Relaxed point defects in NbTa2Al3B12 (P6/mmm)

Each is one defect in a periodic cell, named by the atoms that it adds and removes. Nearby atoms may have rearranged, and its site needn't be the most stable one. Unless it was free, the lattice is the bulk crystal's, which may come from another functional.

One interstitial H atom (Al3B12HNbTa2), relaxed in r2SCAN with the lattice free:
19
Lattice="5.2067 0.0004 -0.0001 2.603 -4.5093 0 0.0001 0.0002 -6.9448" pbc="T T T"
B 3.473 -3.003 -5.134
B 6.941 -3.007 -5.126
B 6.069 -1.504 -5.133
B 1.735 -0.001 -5.126
B 3.473 -0.005 -5.133
B 4.338 -1.504 -5.039
Al 2.611 -4.495 -3.484
Al 5.214 -3.024 -3.483
Al 2.584 -1.505 -3.483
B 4.338 -1.504 -1.928
B 3.473 -3.003 -1.832
B 6.941 -3.007 -1.842
B 6.069 -1.504 -1.833
B 1.735 -0.001 -1.842
B 3.473 -0.006 -1.833
Nb 2.634 -4.456 -0.012
Ta 5.237 -3.062 -0.011
Ta 2.539 -1.505 -0.011
H 4.337 -1.506 -0.003
